Relaxed structures from a DFT study of Se at the Σ5 (210)[001] symmetric tilt grain boundary in fcc Cu

They can include metastable forms and reference structures, such as a clean host or a free molecule. Learned potentials proposed many of the starting structures, and made any amorphous part.

A periodic cell (Cu180Se), relaxed in r2SCAN with the first 30 atoms held:
181
Lattice="10.727 0 0 3.5757 7.9954 0 0 0 24.6857" pbc="T T T"
Cu 2.682 3.903 0
Cu 6.257 3.903 0
Cu 9.833 3.903 0
Cu 4.47 7.901 0
Cu 8.045 7.901 0
Cu 11.621 7.901 0
Cu 4.47 2.358 1.133
Cu 8.045 2.358 1.133
Cu 11.621 2.358 1.133
Cu 6.257 6.355 1.133
Cu 9.833 6.355 1.133
Cu 13.409 6.355 1.133
Cu 2.682 0.771 1.672
Cu 6.257 0.771 1.672
Cu 9.833 0.771 1.672
Cu 4.47 4.769 1.672
Cu 8.045 4.769 1.672
Cu 11.621 4.769 1.672
Cu 2.682 0.771 23.013
Cu 6.257 0.771 23.013
Cu 9.833 0.771 23.013
Cu 4.47 4.769 23.013
Cu 8.045 4.769 23.013
Cu 11.621 4.769 23.013
Cu 4.47 2.358 23.553
Cu 8.045 2.358 23.553
Cu 11.621 2.358 23.553
Cu 6.257 6.355 23.553
Cu 9.833 6.355 23.553
Cu 13.409 6.355 23.553
Cu 2.681 3.204 2.546
Cu 6.259 3.205 2.545
Cu 9.831 3.204 2.545
Cu 4.47 7.198 2.547
Cu 11.62 7.198 2.547
Cu 8.045 7.196 2.555
Cu 0.891 1.56 3.383
Cu 4.469 1.562 3.379
Cu 8.046 1.558 3.382
Cu 2.68 5.553 3.387
Cu 6.261 5.555 3.394
Cu 9.829 5.554 3.392
Cu 4.472 3.967 4.135
Cu 8.045 3.974 4.138
Cu 11.615 3.971 4.133
Cu 6.253 7.968 4.127
Cu 9.835 7.968 4.13
Cu 13.407 7.967 4.125
Cu 2.675 2.371 4.93
Cu 6.265 2.374 4.931
Cu 9.828 2.375 4.933
Cu 4.466 6.363 4.935
Cu 11.62 6.365 4.936
Cu 8.046 6.364 4.957
Cu 0.882 0.761 5.732
Cu 4.47 0.769 5.712
Cu 8.053 0.763 5.739
Cu 2.678 4.746 5.74
Cu 6.258 4.752 5.764
Cu 9.829 4.76 5.764
Cu 4.473 3.145 6.524
Cu 8.051 3.167 6.531
Cu 11.609 3.157 6.521
Cu 6.244 7.15 6.503
Cu 9.845 7.154 6.514
Cu 13.407 7.151 6.509
Cu 2.665 1.55 7.301
Cu 6.272 1.563 7.305
Cu 9.832 1.561 7.322
Cu 4.448 5.528 7.314
Cu 11.634 5.541 7.325
Cu 8.039 5.543 7.371
Cu 8.037 7.968 8.028
Cu 2.681 3.92 8.121
Cu 4.451 7.945 8.105
Cu 11.643 7.953 8.121
Cu 6.253 3.932 8.164
Cu 9.836 3.952 8.165
Cu 4.456 2.334 8.899
Cu 8.057 2.378 8.906
Cu 11.619 2.358 8.898
Cu 6.181 6.332 8.859
Cu 9.871 6.347 8.878
Cu 13.42 6.347 8.887
Cu 6.269 0.748 9.646
Cu 2.635 0.738 9.688
Cu 9.857 0.74 9.719
Cu 4.424 4.686 9.717
Cu 11.679 4.698 9.721
Cu 8.038 4.716 9.813
Cu 7.975 7.172 10.258
Cu 11.695 7.152 10.536
Cu 2.688 3.132 10.633
Cu 6.224 3.138 10.612
Cu 9.871 3.134 10.625
Cu 4.434 7.163 10.578
Cu 4.419 1.51 11.181
Cu 0.908 1.554 11.202
Cu 8.098 1.579 11.175
Cu 6.123 5.531 11.169
Cu 9.96 5.49 11.157
Cu 2.695 5.555 11.202
Se 6.345 0.137 12.341
Cu 8.055 3.833 12.344
Cu 4.433 3.938 12.343
Cu 11.679 3.969 12.343
Cu 8.048 6.238 12.341
Cu 6.184 7.959 12.34
Cu 13.478 7.983 12.342
Cu 4.423 1.514 13.507
Cu 0.909 1.555 13.482
Cu 8.094 1.581 13.512
Cu 6.126 5.532 13.517
Cu 9.96 5.49 13.529
Cu 2.694 5.555 13.482
Cu 2.689 3.132 14.051
Cu 6.225 3.14 14.076
Cu 9.87 3.135 14.059
Cu 4.435 7.163 14.103
Cu 11.694 7.155 14.148
Cu 7.977 7.173 14.425
Cu 8.039 4.718 14.875
Cu 2.635 0.738 14.994
Cu 9.857 0.741 14.961
Cu 6.27 0.751 15.043
Cu 4.424 4.688 14.968
Cu 11.679 4.698 14.966
Cu 4.455 2.336 15.788
Cu 8.059 2.38 15.779
Cu 11.619 2.359 15.786
Cu 6.181 6.333 15.827
Cu 9.872 6.349 15.808
Cu 13.42 6.349 15.796
Cu 6.254 3.933 16.523
Cu 9.837 3.953 16.519
Cu 2.681 3.921 16.563
Cu 4.45 7.946 16.577
Cu 11.646 7.956 16.564
Cu 8.035 7.969 16.657
Cu 8.039 5.544 17.315
Cu 2.663 1.55 17.383
Cu 6.273 1.565 17.38
Cu 9.833 1.562 17.362
Cu 4.449 5.529 17.372
Cu 11.637 5.542 17.361
Cu 4.471 3.146 18.163
Cu 8.052 3.168 18.154
Cu 11.609 3.159 18.163
Cu 6.241 7.15 18.183
Cu 9.848 7.157 18.171
Cu 13.408 7.152 18.176
Cu 8.053 0.765 18.945
Cu 2.679 4.746 18.947
Cu 6.259 4.751 18.923
Cu 9.829 4.761 18.919
Cu 0.882 0.762 18.953
Cu 4.471 0.769 18.973
Cu 8.045 6.365 19.729
Cu 11.622 6.366 19.749
Cu 2.675 2.37 19.755
Cu 6.266 2.373 19.752
Cu 9.829 2.375 19.751
Cu 4.466 6.361 19.752
Cu 8.045 3.973 20.547
Cu 4.473 3.967 20.552
Cu 11.615 3.973 20.552
Cu 6.254 7.968 20.559
Cu 9.837 7.97 20.555
Cu 13.406 7.968 20.561
Cu 0.89 1.559 21.303
Cu 4.472 1.56 21.307
Cu 8.048 1.558 21.303
Cu 2.68 5.552 21.299
Cu 6.26 5.553 21.293
Cu 9.83 5.555 21.292
Cu 2.68 3.201 22.14
Cu 6.26 3.202 22.139
Cu 9.831 3.205 22.14
Cu 4.469 7.197 22.139
Cu 8.046 7.197 22.131
Cu 11.619 7.198 22.139

A periodic cell (Cu180Se), relaxed in r2SCAN with the first 30 atoms held:
181
Lattice="10.727 0 0 3.5757 7.9954 0 0 0 24.6857" pbc="T T T"
Cu 2.682 3.903 0
Cu 6.257 3.903 0
Cu 9.833 3.903 0
Cu 4.47 7.901 0
Cu 8.045 7.901 0
Cu 11.621 7.901 0
Cu 4.47 2.358 1.133
Cu 8.045 2.358 1.133
Cu 11.621 2.358 1.133
Cu 6.257 6.355 1.133
Cu 9.833 6.355 1.133
Cu 13.409 6.355 1.133
Cu 2.682 0.771 1.672
Cu 6.257 0.771 1.672
Cu 9.833 0.771 1.672
Cu 4.47 4.769 1.672
Cu 8.045 4.769 1.672
Cu 11.621 4.769 1.672
Cu 2.682 0.771 23.013
Cu 6.257 0.771 23.013
Cu 9.833 0.771 23.013
Cu 4.47 4.769 23.013
Cu 8.045 4.769 23.013
Cu 11.621 4.769 23.013
Cu 4.47 2.358 23.553
Cu 8.045 2.358 23.553
Cu 11.621 2.358 23.553
Cu 6.257 6.355 23.553
Cu 9.833 6.355 23.553
Cu 13.409 6.355 23.553
Cu 2.682 3.203 2.549
Cu 6.257 3.203 2.549
Cu 9.834 3.203 2.549
Cu 4.468 7.198 2.547
Cu 8.045 7.2 2.546
Cu 11.621 7.199 2.55
Cu 0.892 1.558 3.385
Cu 4.468 1.56 3.387
Cu 8.047 1.562 3.385
Cu 2.68 5.555 3.39
Cu 6.257 5.554 3.386
Cu 9.833 5.557 3.392
Cu 4.466 3.971 4.135
Cu 8.046 3.971 4.136
Cu 11.621 3.973 4.138
Cu 6.256 7.97 4.128
Cu 9.832 7.97 4.13
Cu 13.409 7.97 4.132
Cu 2.675 2.373 4.938
Cu 6.256 2.373 4.939
Cu 9.837 2.372 4.938
Cu 4.469 6.368 4.934
Cu 8.041 6.369 4.933
Cu 11.623 6.367 4.947
Cu 0.894 0.764 5.744
Cu 4.464 0.764 5.74
Cu 8.045 0.765 5.734
Cu 6.255 4.756 5.742
Cu 2.681 4.761 5.758
Cu 9.834 4.755 5.754
Cu 4.46 3.159 6.522
Cu 8.052 3.15 6.523
Cu 11.621 3.163 6.531
Cu 6.252 7.16 6.511
Cu 9.826 7.152 6.507
Cu 13.418 7.159 6.518
Cu 6.249 1.545 7.317
Cu 2.677 1.561 7.327
Cu 9.841 1.557 7.322
Cu 8.037 5.545 7.31
Cu 11.617 5.55 7.342
Cu 4.479 5.552 7.324
Cu 6.258 3.921 8.106
Cu 9.829 3.949 8.15
Cu 8.035 7.946 8.113
Cu 11.614 7.948 8.083
Cu 4.481 7.96 8.134
Cu 2.681 3.957 8.157
Cu 8.038 2.334 8.898
Cu 4.472 2.353 8.896
Cu 11.618 2.384 8.912
Cu 6.269 6.353 8.88
Cu 9.791 6.362 8.879
Cu 13.436 6.357 8.88
Cu 6.235 0.736 9.712
Cu 9.828 0.725 9.7
Cu 2.695 0.756 9.712
Cu 4.536 4.699 9.709
Cu 7.99 4.695 9.686
Cu 11.608 4.795 9.752
Cu 11.606 7.217 10.424
Cu 6.264 3.132 10.61
Cu 2.732 3.16 10.574
Cu 9.775 3.157 10.568
Cu 4.553 7.142 10.557
Cu 7.979 7.213 10.573
Cu 0.869 1.419 11.162
Cu 8.037 1.547 11.2
Cu 4.487 1.569 11.204
Cu 2.874 5.586 11.155
Cu 6.29 5.553 11.198
Cu 9.605 5.596 11.159
Se 11.639 3.512 12.341
Cu 7.967 3.942 12.342
Cu 4.566 3.979 12.343
Cu 11.603 5.943 12.344
Cu 9.842 7.946 12.339
Cu 13.37 7.901 12.344
Cu 6.279 7.972 12.34
Cu 0.879 1.423 13.523
Cu 8.038 1.545 13.486
Cu 4.485 1.57 13.479
Cu 2.874 5.589 13.533
Cu 6.29 5.551 13.487
Cu 9.609 5.597 13.533
Cu 6.266 3.13 14.072
Cu 2.732 3.165 14.112
Cu 9.777 3.157 14.114
Cu 4.556 7.144 14.124
Cu 7.978 7.212 14.108
Cu 11.608 7.217 14.264
Cu 11.61 4.797 14.936
Cu 6.234 0.736 14.972
Cu 9.832 0.727 14.983
Cu 2.698 0.756 14.977
Cu 4.537 4.7 14.975
Cu 7.99 4.696 14.999
Cu 8.039 2.334 15.787
Cu 4.473 2.356 15.787
Cu 11.62 2.386 15.775
Cu 6.268 6.354 15.804
Cu 9.791 6.363 15.811
Cu 13.44 6.359 15.807
Cu 2.684 3.959 16.529
Cu 9.829 3.951 16.536
Cu 4.483 7.96 16.549
Cu 6.257 3.921 16.578
Cu 8.035 7.946 16.571
Cu 11.616 7.95 16.603
Cu 11.618 5.552 17.343
Cu 6.25 1.545 17.368
Cu 2.68 1.563 17.36
Cu 9.841 1.558 17.362
Cu 8.036 5.545 17.376
Cu 4.481 5.552 17.361
Cu 4.46 3.161 18.164
Cu 8.051 3.151 18.162
Cu 11.624 3.166 18.154
Cu 6.253 7.161 18.173
Cu 9.825 7.153 18.18
Cu 13.419 7.16 18.167
Cu 0.896 0.764 18.939
Cu 4.466 0.764 18.945
Cu 2.681 4.762 18.927
Cu 6.255 4.755 18.944
Cu 9.835 4.755 18.931
Cu 8.046 0.765 18.953
Cu 2.677 2.374 19.749
Cu 6.255 2.371 19.747
Cu 9.839 2.372 19.747
Cu 11.623 6.367 19.738
Cu 4.47 6.368 19.75
Cu 8.041 6.368 19.753
Cu 8.048 3.97 20.55
Cu 11.622 3.974 20.547
Cu 4.466 3.973 20.552
Cu 6.257 7.971 20.557
Cu 9.832 7.97 20.558
Cu 13.409 7.969 20.554
Cu 0.894 1.558 21.3
Cu 4.467 1.56 21.299
Cu 8.047 1.56 21.302
Cu 2.681 5.554 21.296
Cu 6.256 5.553 21.3
Cu 9.836 5.556 21.294
Cu 2.681 3.203 22.138
Cu 6.257 3.201 22.136
Cu 9.835 3.204 22.137
Cu 4.469 7.2 22.138
Cu 8.045 7.199 22.14
Cu 11.622 7.197 22.136

A periodic cell (Cu180Se), relaxed in r2SCAN with the first 30 atoms held:
181
Lattice="10.727 0 0 3.5757 7.9954 0 0 0 24.6857" pbc="T T T"
Cu 2.682 3.903 0
Cu 6.257 3.903 0
Cu 9.833 3.903 0
Cu 4.47 7.901 0
Cu 8.045 7.901 0
Cu 11.621 7.901 0
Cu 4.47 2.358 1.133
Cu 8.045 2.358 1.133
Cu 11.621 2.358 1.133
Cu 6.257 6.355 1.133
Cu 9.833 6.355 1.133
Cu 13.409 6.355 1.133
Cu 2.682 0.771 1.672
Cu 6.257 0.771 1.672
Cu 9.833 0.771 1.672
Cu 4.47 4.769 1.672
Cu 8.045 4.769 1.672
Cu 11.621 4.769 1.672
Cu 2.682 0.771 23.013
Cu 6.257 0.771 23.013
Cu 9.833 0.771 23.013
Cu 4.47 4.769 23.013
Cu 8.045 4.769 23.013
Cu 11.621 4.769 23.013
Cu 4.47 2.358 23.553
Cu 8.045 2.358 23.553
Cu 11.621 2.358 23.553
Cu 6.257 6.355 23.553
Cu 9.833 6.355 23.553
Cu 13.409 6.355 23.553
Cu 2.683 3.201 2.546
Cu 6.258 3.203 2.547
Cu 4.468 7.202 2.547
Cu 8.045 7.199 2.547
Cu 11.622 7.201 2.547
Cu 9.833 3.199 2.553
Cu 0.892 1.559 3.391
Cu 4.471 1.555 3.386
Cu 8.045 1.557 3.393
Cu 2.682 5.558 3.385
Cu 6.255 5.558 3.387
Cu 9.834 5.56 3.382
Cu 4.469 3.972 4.127
Cu 8.041 3.974 4.129
Cu 11.624 3.973 4.129
Cu 6.254 7.969 4.132
Cu 9.837 7.966 4.138
Cu 13.407 7.973 4.138
Cu 2.686 2.369 4.933
Cu 6.253 2.368 4.934
Cu 4.465 6.373 4.937
Cu 8.043 6.37 4.937
Cu 11.627 6.372 4.938
Cu 9.832 2.371 4.951
Cu 4.471 0.753 5.743
Cu 2.688 4.764 5.743
Cu 6.247 4.761 5.74
Cu 9.837 4.767 5.724
Cu 0.891 0.765 5.756
Cu 8.045 0.758 5.764
Cu 4.468 3.158 6.513
Cu 8.03 3.158 6.505
Cu 11.637 3.161 6.509
Cu 9.836 7.146 6.53
Cu 6.251 7.159 6.522
Cu 13.411 7.166 6.533
Cu 6.242 1.542 7.318
Cu 2.7 1.55 7.319
Cu 9.828 1.558 7.349
Cu 8.03 5.545 7.311
Cu 4.468 5.558 7.327
Cu 11.637 5.558 7.324
Cu 9.831 3.968 8.046
Cu 6.242 3.947 8.118
Cu 2.7 3.955 8.128
Cu 8.044 7.92 8.127
Cu 4.479 7.956 8.146
Cu 11.608 7.937 8.161
Cu 4.476 2.356 8.895
Cu 7.995 2.355 8.874
Cu 11.664 2.361 8.872
Cu 9.824 6.326 8.898
Cu 6.251 6.356 8.893
Cu 13.421 6.367 8.905
Cu 2.73 0.712 9.715
Cu 6.205 0.686 9.713
Cu 9.83 0.714 9.721
Cu 4.48 4.731 9.718
Cu 11.659 4.742 9.72
Cu 7.998 4.75 9.713
Cu 9.824 3.255 10.301
Cu 2.729 3.176 10.603
Cu 6.225 3.179 10.603
Cu 4.488 7.148 10.589
Cu 8.027 7.133 10.628
Cu 11.619 7.11 10.612
Cu 1.046 1.527 11.151
Cu 7.877 1.49 11.15
Cu 4.478 1.558 11.201
Cu 2.726 5.552 11.192
Cu 6.227 5.575 11.199
Cu 9.82 5.577 11.193
Se 9.817 2.218 12.344
Cu 4.484 3.984 12.341
Cu 7.948 4.165 12.344
Cu 11.709 4.166 12.343
Cu 13.429 7.758 12.341
Cu 9.782 7.937 12.343
Cu 6.293 7.972 12.342
Cu 1.046 1.527 13.537
Cu 7.875 1.495 13.536
Cu 4.477 1.558 13.483
Cu 2.724 5.555 13.494
Cu 6.225 5.573 13.487
Cu 9.82 5.574 13.496
Cu 2.728 3.177 14.079
Cu 6.22 3.179 14.082
Cu 4.489 7.147 14.097
Cu 8.026 7.132 14.054
Cu 11.617 7.113 14.072
Cu 9.825 3.253 14.386
Cu 2.731 0.713 14.97
Cu 6.203 0.686 14.972
Cu 9.828 0.715 14.966
Cu 4.477 4.731 14.968
Cu 7.997 4.749 14.972
Cu 11.659 4.742 14.966
Cu 4.472 2.357 15.79
Cu 7.991 2.357 15.813
Cu 11.665 2.363 15.814
Cu 9.824 6.327 15.788
Cu 6.25 6.356 15.793
Cu 13.42 6.369 15.78
Cu 11.605 7.937 16.524
Cu 4.481 7.957 16.538
Cu 6.238 3.948 16.567
Cu 2.699 3.956 16.557
Cu 9.831 3.97 16.639
Cu 8.043 7.92 16.558
Cu 9.828 1.56 17.336
Cu 6.238 1.542 17.369
Cu 2.7 1.551 17.367
Cu 8.03 5.545 17.375
Cu 4.466 5.56 17.358
Cu 11.636 5.558 17.36
Cu 4.467 3.159 18.173
Cu 8.028 3.158 18.181
Cu 11.637 3.163 18.177
Cu 9.835 7.146 18.158
Cu 6.251 7.159 18.165
Cu 13.411 7.168 18.151
Cu 0.892 0.766 18.927
Cu 4.47 0.751 18.945
Cu 8.044 0.758 18.921
Cu 2.686 4.764 18.942
Cu 6.247 4.762 18.946
Cu 9.836 4.766 18.961
Cu 9.831 2.373 19.735
Cu 4.465 6.374 19.747
Cu 8.042 6.369 19.75
Cu 11.626 6.371 19.746
Cu 2.685 2.369 19.753
Cu 6.253 2.367 19.752
Cu 9.837 7.966 20.549
Cu 13.408 7.973 20.546
Cu 4.468 3.973 20.559
Cu 8.043 3.973 20.558
Cu 11.624 3.973 20.557
Cu 6.252 7.97 20.554
Cu 0.89 1.558 21.294
Cu 4.47 1.554 21.301
Cu 8.047 1.557 21.292
Cu 2.683 5.558 21.299
Cu 6.256 5.558 21.299
Cu 9.835 5.557 21.303
Cu 2.682 3.203 22.139
Cu 6.258 3.201 22.139
Cu 9.833 3.2 22.133
Cu 4.468 7.202 22.138
Cu 8.045 7.199 22.138
Cu 11.622 7.201 22.138

A periodic cell (Cu179Se), relaxed in r2SCAN with the first 30 atoms held:
180
Lattice="10.727 0 0 3.5757 7.9954 0 0 0 24.6857" pbc="T T T"
Cu 2.682 3.903 0
Cu 6.257 3.903 0
Cu 9.833 3.903 0
Cu 4.47 7.901 0
Cu 8.045 7.901 0
Cu 11.621 7.901 0
Cu 4.47 2.358 1.133
Cu 8.045 2.358 1.133
Cu 11.621 2.358 1.133
Cu 6.257 6.355 1.133
Cu 9.833 6.355 1.133
Cu 13.409 6.355 1.133
Cu 2.682 0.771 1.672
Cu 6.257 0.771 1.672
Cu 9.833 0.771 1.672
Cu 4.47 4.769 1.672
Cu 8.045 4.769 1.672
Cu 11.621 4.769 1.672
Cu 2.682 0.771 23.013
Cu 6.257 0.771 23.013
Cu 9.833 0.771 23.013
Cu 4.47 4.769 23.013
Cu 8.045 4.769 23.013
Cu 11.621 4.769 23.013
Cu 4.47 2.358 23.553
Cu 8.045 2.358 23.553
Cu 11.621 2.358 23.553
Cu 6.257 6.355 23.553
Cu 9.833 6.355 23.553
Cu 13.409 6.355 23.553
Cu 2.685 3.197 2.557
Cu 6.257 3.198 2.555
Cu 9.831 3.197 2.557
Cu 4.47 7.196 2.558
Cu 8.047 7.194 2.556
Cu 11.619 7.192 2.558
Cu 0.892 1.551 3.396
Cu 4.474 1.551 3.395
Cu 8.043 1.551 3.395
Cu 2.685 5.552 3.397
Cu 6.258 5.551 3.397
Cu 9.83 5.551 3.398
Cu 4.473 3.964 4.147
Cu 8.041 3.963 4.148
Cu 11.62 3.967 4.134
Cu 6.26 7.958 4.147
Cu 9.833 7.957 4.149
Cu 13.405 7.958 4.147
Cu 2.689 2.358 4.954
Cu 6.258 2.362 4.958
Cu 9.824 2.358 4.955
Cu 4.471 6.354 4.958
Cu 8.044 6.356 4.96
Cu 11.618 6.354 4.96
Cu 0.895 0.737 5.755
Cu 4.476 0.747 5.764
Cu 8.036 0.745 5.766
Cu 6.259 4.75 5.773
Cu 2.687 4.753 5.772
Cu 9.825 4.751 5.77
Cu 11.62 3.168 6.483
Cu 13.408 7.146 6.549
Cu 8.038 3.149 6.555
Cu 4.478 3.151 6.554
Cu 6.262 7.144 6.552
Cu 9.829 7.147 6.552
Cu 2.724 1.528 7.341
Cu 9.79 1.525 7.341
Cu 6.256 1.547 7.36
Cu 4.476 5.542 7.366
Cu 8.044 5.547 7.365
Cu 11.616 5.556 7.361
Cu 2.725 3.974 8.179
Cu 6.261 3.956 8.179
Cu 9.789 3.968 8.175
Cu 4.47 7.893 8.176
Cu 8.053 7.941 8.175
Cu 11.611 7.941 8.178
Se 11.621 2.383 8.939
Cu 6.268 6.363 8.94
Cu 9.833 6.354 8.94
Cu 13.399 6.359 8.938
Cu 4.499 2.372 8.953
Cu 8.017 2.365 8.955
Cu 2.747 0.694 9.818
Cu 6.255 0.713 9.758
Cu 9.767 0.68 9.824
Cu 4.475 4.741 9.793
Cu 8.046 4.728 9.786
Cu 11.618 4.751 9.824
Cu 6.258 3.195 10.67
Cu 11.594 7.146 10.698
Cu 4.478 7.167 10.7
Cu 8.064 7.16 10.68
Cu 2.775 3.183 10.869
Cu 9.741 3.164 10.869
Cu 0.897 1.585 11.217
Cu 4.535 1.564 11.227
Cu 7.974 1.552 11.228
Cu 2.688 5.604 11.22
Cu 6.271 5.606 11.22
Cu 9.813 5.577 11.227
Cu 6.25 0.037 12.375
Cu 2.696 0.088 12.355
Cu 9.826 0.082 12.352
Cu 4.526 4.103 12.386
Cu 7.991 4.091 12.391
Cu 11.62 4.101 12.386
Cu 4.475 1.644 13.489
Cu 8.037 1.64 13.489
Cu 0.896 1.653 13.472
Cu 2.692 5.644 13.486
Cu 6.256 5.65 13.493
Cu 9.823 5.638 13.494
Cu 2.691 3.232 14.019
Cu 9.825 3.228 14.02
Cu 4.471 7.233 14.027
Cu 8.038 7.227 14.041
Cu 11.625 7.22 14.03
Cu 6.256 3.227 14.062
Cu 2.68 0.794 14.914
Cu 6.257 0.786 14.921
Cu 9.834 0.793 14.912
Cu 4.471 4.794 14.927
Cu 8.042 4.791 14.93
Cu 11.623 4.789 14.918
Cu 11.621 2.426 15.749
Cu 4.467 2.426 15.76
Cu 8.047 2.425 15.76
Cu 6.255 6.428 15.764
Cu 9.835 6.425 15.76
Cu 13.408 6.425 15.756
Cu 0.892 0.008 16.509
Cu 4.47 0.006 16.514
Cu 8.047 0.007 16.511
Cu 2.68 4.004 16.508
Cu 6.257 4.005 16.521
Cu 9.836 4.002 16.508
Cu 2.681 1.601 17.32
Cu 6.257 1.601 17.321
Cu 9.835 1.602 17.321
Cu 4.467 5.601 17.325
Cu 8.047 5.601 17.324
Cu 11.622 5.6 17.321
Cu 4.467 3.203 18.136
Cu 8.047 3.203 18.135
Cu 11.622 3.203 18.131
Cu 6.257 7.202 18.137
Cu 9.834 7.201 18.137
Cu 13.408 7.201 18.135
Cu 0.894 0.797 18.909
Cu 4.47 0.799 18.91
Cu 8.045 0.798 18.909
Cu 2.681 4.795 18.908
Cu 6.257 4.796 18.911
Cu 9.835 4.795 18.907
Cu 2.681 2.399 19.724
Cu 6.258 2.4 19.722
Cu 9.835 2.401 19.723
Cu 4.469 6.398 19.725
Cu 8.046 6.398 19.724
Cu 11.622 6.398 19.725
Cu 4.47 3.995 20.534
Cu 8.046 3.995 20.533
Cu 11.622 3.994 20.531
Cu 6.258 7.992 20.534
Cu 9.835 7.992 20.535
Cu 13.408 7.993 20.534
Cu 0.894 1.574 21.286
Cu 4.471 1.573 21.285
Cu 8.046 1.575 21.284
Cu 2.683 5.571 21.285
Cu 6.258 5.572 21.285
Cu 9.834 5.571 21.284
Cu 2.682 3.209 22.126
Cu 6.258 3.21 22.126
Cu 9.833 3.21 22.127
Cu 4.47 7.209 22.128
Cu 8.046 7.207 22.128
Cu 11.621 7.208 22.129
